Relaxed surfaces of Zr5Pt2In4 (Pnma)

Miller indices refer to the conventional cell with roughly a = 17.5 Å, b = 6.8 Å, c = 7.7 Å. A slab's termination, or an adsorbate's site, needn't be the most stable one. Unless it was free, the lattice is the bulk crystal's, which may come from another functional.

A (310) slab (48 In, 24 Pt and 60 Zr atoms), relaxed in r2SCAN:
132
Lattice="7.5514 0 0 0 27.2815 0 0 0 28.6324" pbc="T T F"
In 5.332 25.203 7.478
In 2.157 21.059 7.931
Zr 7.45 23.118 7.901
Pt 4.192 16.965 8.445
In 0.543 26.148 8.407
Zr 5.443 0.98 8.456
In 3.292 12.544 8.487
Zr 2.737 24.045 8.547
Pt 7.148 3.138 8.616
Zr 5.634 14.658 8.577
In 7.099 17.462 8.738
In 4.261 3.787 8.782
Zr 0.904 10.59 8.877
Zr 4.775 19.596 8.896
Zr 6.509 5.822 8.995
Pt 0.4 13.178 8.989
Zr 1.949 1.685 9.176
Pt 3.401 26.596 9.204
Zr 2.061 15.409 9.295
In 6.063 8.846 9.42
In 5.156 22.54 9.524
In 1.638 4.762 9.79
In 2.137 18.498 9.804
Zr 3.893 6.759 10.021
Zr 7.432 20.524 9.994
In 3.381 9.838 10.446
Pt 7.214 0.775 10.462
Zr 5.93 11.941 10.459
Pt 4.148 14.148 10.734
Zr 5.74 25.647 10.654
Zr 1.118 7.615 10.817
In 0.524 23.509 10.779
Zr 4.755 16.898 10.985
Zr 2.767 21.396 11.029
Zr 6.518 3.359 11.129
Pt 3.405 24.213 11.143
In 4.249 1.168 11.242
Zr 1.818 12.57 11.32
In 7.076 14.816 11.267
Pt 0.373 10.156 11.444
Zr 1.693 26.378 11.456
In 6.09 6.267 11.941
In 5.251 19.805 11.935
Zr 7.544 17.766 12.025
Zr 3.712 4.158 12.113
In 1.514 2.15 12.259
In 2.257 15.632 12.366
Pt 4.162 11.787 12.6
Zr 5.413 22.854 12.724
Zr 5.542 9.319 12.8
In 3.301 7.108 13.031
Zr 2.669 18.58 12.989
In 0.47 20.79 12.988
Pt 7.179 25.043 13.002
Zr 6.568 0.496 13.188
Zr 0.993 5.104 13.303
Pt 0.396 7.878 13.415
In 7.085 12.083 13.429
Zr 4.859 14.332 13.374
Zr 1.98 23.519 13.497
In 4.272 25.694 13.468
Zr 2.219 9.977 13.552
Pt 3.396 21.108 13.734
In 5.289 17.303 14.04
In 6.025 3.512 14.16
Zr 3.801 1.401 14.253
Zr 0.026 15.169 14.38
In 2.249 13.058 14.473
In 1.514 26.549 14.592
Pt 7.172 22.743 14.898
Zr 5.995 6.593 15.08
Zr 5.756 20.332 15.135
In 3.31 4.486 15.204
Pt 4.172 8.692 15.217
In 0.496 18.157 15.165
Zr 1.083 2.238 15.259
Zr 4.769 11.466 15.329
Zr 2.792 16.074 15.445
In 7.077 9.462 15.601
Pt 3.404 18.808 15.631
In 4.246 23.061 15.644
Zr 6.444 25.271 15.644
Zr 1.766 7.25 15.832
Zr 1.637 20.997 15.909
Pt 0.386 4.782 16.032
In 6.032 0.938 16.266
In 5.29 14.419 16.374
Zr 7.487 12.412 16.519
Zr 3.768 26.086 16.608
In 2.314 10.303 16.692
In 1.475 24.046 16.697
Pt 4.149 6.414 17.189
Zr 5.469 17.473 17.176
Zr 5.594 4 17.312
In 3.3 1.754 17.366
In 0.473 15.402 17.391
Zr 2.743 13.211 17.503
Pt 7.181 19.638 17.489
Zr 6.543 22.455 17.604
Zr 0.979 26.954 17.648
Zr 4.893 8.955 17.815
Pt 0.373 2.421 17.898
In 4.3 20.342 17.853
Zr 1.964 18.204 17.978
Zr 2.155 4.628 18.174
In 7.157 6.732 18.186
Pt 3.438 15.795 18.17
Zr 0.117 9.811 18.611
Zr 3.656 23.327 18.638
In 5.414 11.808 18.842
In 5.913 25.353 18.829
In 1.38 21.311 19.109
In 2.287 7.724 19.212
Zr 5.837 1.161 19.338
Pt 7.176 17.255 19.428
Zr 5.725 14.885 19.457
Pt 4.176 3.392 19.643
Zr 2.733 10.748 19.637
Zr 1 24.255 19.737
Zr 4.679 5.979 19.756
In 0.485 12.783 19.851
In 3.324 26.39 19.895
Pt 3.372 13.432 20.017
Zr 1.858 1.911 20.055
In 7.068 4.026 20.145
Zr 6.513 19.806 20.085
Zr 1.667 15.59 20.176
In 4.319 17.703 20.226
Pt 0.417 26.886 20.188
Zr 3.674 20.733 20.732
In 5.933 22.793 20.702
In 1.557 18.648 21.154

A (410) slab (48 In, 24 Pt and 60 Zr atoms), relaxed in r2SCAN:
132
Lattice="7.5514 0 0 0 32.9964 0 0 0 25.4214" pbc="T T F"
In 3.27 5.899 7.514
In 0.505 22.397 7.514
Zr 0.828 3.94 7.626
Zr 2.947 20.438 7.626
Zr 5.607 7.982 7.902
Zr 5.72 24.48 7.902
In 6.005 2.074 8.045
In 5.322 18.572 8.045
Pt 0.377 6.476 8.109
Pt 4.19 10.29 8.081
In 2.165 14.358 8.106
Pt 3.399 22.974 8.109
Pt 7.137 26.788 8.081
In 1.611 30.857 8.106
In 7.097 10.739 8.432
Zr 7.447 16.409 8.386
In 4.23 27.237 8.432
Zr 3.88 32.908 8.386
Zr 2.059 8.63 8.703
Zr 1.717 25.128 8.703
Zr 4.79 12.842 8.905
Zr 6.537 29.34 8.905
Zr 1.035 0.696 9.105
In 3.313 2.919 9.116
Zr 2.741 17.194 9.105
In 0.463 19.417 9.116
Zr 5.904 5.045 9.411
Zr 5.423 21.543 9.411
In 2.148 11.626 9.628
In 1.628 28.124 9.628
In 5.174 15.645 9.946
In 6.153 32.143 9.946
Pt 4.139 7.172 9.979
Pt 7.188 23.67 9.979
Pt 0.365 3.12 10.111
Zr 7.467 13.601 10.104
Pt 3.411 19.618 10.111
Zr 3.86 30.099 10.104
Zr 1.815 5.531 10.306
Zr 1.96 22.029 10.306
In 7.07 7.769 10.587
Zr 4.749 9.871 10.587
In 4.257 24.268 10.587
Zr 6.579 26.369 10.587
Zr 5.528 2.082 11.339
Zr 2.782 14.336 11.295
In 0.536 16.425 11.302
Zr 5.799 18.58 11.339
Zr 0.994 30.834 11.295
In 3.239 32.923 11.302
Pt 4.141 4.559 11.494
Pt 7.186 21.058 11.494
Pt 0.368 0.586 11.743
Zr 0.002 10.599 11.707
Pt 3.407 17.085 11.743
Zr 3.774 27.097 11.707
In 2.253 8.426 11.775
In 1.523 24.924 11.775
In 5.269 12.648 11.928
In 6.058 29.147 11.928
Zr 2.155 2.691 12.244
Zr 1.62 19.19 12.244
In 7.077 4.759 12.308
In 4.25 21.258 12.308
Zr 4.879 6.983 12.63
Zr 6.448 23.481 12.63
Zr 2.672 11.283 12.792
Zr 1.103 27.782 12.792
In 0.474 13.507 13.113
In 3.301 30.005 13.113
Zr 5.396 15.575 13.178
Zr 5.931 32.073 13.178
In 2.283 5.618 13.493
In 1.493 22.116 13.493
In 5.299 9.841 13.647
In 6.028 26.339 13.647
Pt 4.144 1.182 13.678
Zr 7.549 7.668 13.715
Pt 7.183 17.68 13.678
Zr 3.778 24.166 13.715
Pt 3.411 13.707 13.928
Pt 0.365 30.205 13.928
In 7.015 1.842 14.119
Zr 4.769 3.931 14.126
Zr 2.024 16.184 14.083
In 4.312 18.34 14.119
Zr 6.558 20.429 14.126
Zr 1.752 32.683 14.083
Zr 2.803 8.396 14.835
In 0.482 10.497 14.834
Zr 0.973 24.894 14.835
In 3.294 26.996 14.834
Zr 5.736 12.736 15.115
Zr 5.591 29.234 15.115
Zr 0.085 4.665 15.318
Pt 7.187 15.147 15.31
Zr 3.691 21.164 15.318
Pt 4.14 31.645 15.31
Pt 3.412 11.095 15.443
Pt 0.364 27.593 15.443
In 2.378 2.622 15.475
In 1.398 19.12 15.475
In 5.404 6.641 15.794
In 5.923 23.139 15.794
Zr 1.647 13.221 16.011
Zr 2.128 29.72 16.011
Zr 4.81 1.073 16.316
In 4.239 15.347 16.306
Zr 6.517 17.571 16.316
In 7.089 31.846 16.306
Zr 2.762 5.425 16.517
Zr 1.014 21.923 16.517
Zr 5.492 9.637 16.719
Zr 5.835 26.135 16.719
Zr 0.104 1.857 17.036
In 0.454 7.528 16.99
Zr 3.671 18.355 17.036
In 3.321 24.026 16.99
In 5.386 3.908 17.316
Pt 3.361 7.976 17.34
Pt 7.175 11.791 17.312
In 5.941 20.406 17.316
Pt 0.415 24.475 17.34
Pt 4.153 28.289 17.312
In 1.547 16.193 17.377
In 2.229 32.691 17.377
Zr 1.944 10.285 17.519
Zr 1.832 26.783 17.519
Zr 6.723 14.327 17.796
Zr 4.604 30.825 17.796
In 4.281 12.368 17.908
In 7.046 28.866 17.908

A (110) slab (32 In, 16 Pt and 40 Zr atoms), relaxed in r2SCAN:
88
Lattice="7.5514 0 0 0 18.7237 0 0 0 28.2606" pbc="T T F"
Zr 5.878 1.543 7.764
In 5.272 17.134 7.971
Zr 1.55 2.456 8.09
In 6.058 7.691 8.172
In 0.604 18.322 8.309
Pt 3.45 0.546 8.704
In 3.269 9.02 8.701
Zr 6.581 4.674 8.757
Zr 4.825 14.306 9.022
Pt 0.319 9.692 9.156
Zr 3.83 6.009 9.327
In 7.085 12.377 9.537
Zr 7.477 15.564 9.486
Pt 4.117 11.718 9.589
Zr 1.063 7.182 9.696
Zr 2.805 16.831 9.825
Pt 7.21 2.134 9.917
In 4.238 3.039 9.879
In 2.157 13.748 10.156
In 1.526 4.294 10.528
Zr 5.637 9.758 10.633
Zr 5.456 0.118 10.71
Zr 2.01 10.735 11.017
Zr 1.987 1.03 11.062
In 6.051 6.508 11.211
In 5.262 15.819 11.531
In 3.288 7.863 11.762
Pt 0.365 8.59 11.9
In 0.508 17.159 11.949
Zr 4.739 12.761 11.966
Zr 6.456 3.619 12.082
Pt 3.423 17.806 12.433
Zr 7.541 14.007 12.477
Zr 3.76 4.846 12.552
Pt 7.192 1.058 12.67
Zr 2.677 15.229 12.974
In 4.261 1.716 13.133
Zr 0.988 6.121 13.061
Pt 4.142 10.262 13.051
In 7.044 11.053 13.158
In 1.521 3.047 13.571
Zr 5.872 8.211 13.849
In 2.246 12.319 13.764
Zr 5.748 17.793 14.055
Zr 1.804 9.141 14.205
Zr 1.68 -0.001 14.412
In 5.305 14.615 14.497
In 6.031 5.164 14.689
In 3.29 6.495 15.128
In 0.507 15.881 15.103
Zr 6.563 2.089 15.2
Pt 3.41 16.672 15.21
Zr 4.874 11.705 15.287
Pt 0.359 7.153 15.591
Zr 3.791 3.364 15.708
Pt 4.128 9.128 15.827
Zr 0.011 12.927 15.783
Zr 1.095 4.591 16.178
In 7.044 9.776 16.312
Zr 2.813 14.173 16.295
Pt 7.186 18.344 16.361
In 4.264 0.348 16.498
In 2.29 11.115 16.73
In 1.501 1.702 17.05
Zr 5.564 7.181 17.199
Zr 5.542 16.199 17.244
Zr 2.096 8.092 17.551
Zr 1.915 17.177 17.628
In 6.025 3.917 17.733
In 5.394 13.186 18.105
Pt 0.342 6.077 18.344
In 3.313 5.171 18.382
Zr 4.747 10.103 18.436
Zr 6.488 1.028 18.565
In 0.466 14.557 18.723
Pt 3.434 15.216 18.671
Zr 0.074 11.37 18.775
Zr 3.722 2.202 18.933
Pt 7.233 17.242 19.105
Zr 2.727 12.628 19.239
Zr 0.97 3.536 19.504
Pt 4.101 7.664 19.556
In 4.283 17.914 19.56
In 6.947 8.612 19.951
In 1.494 0.519 20.088
Zr 6.001 5.754 20.17
In 2.279 9.801 20.29
Zr 1.673 6.667 20.496
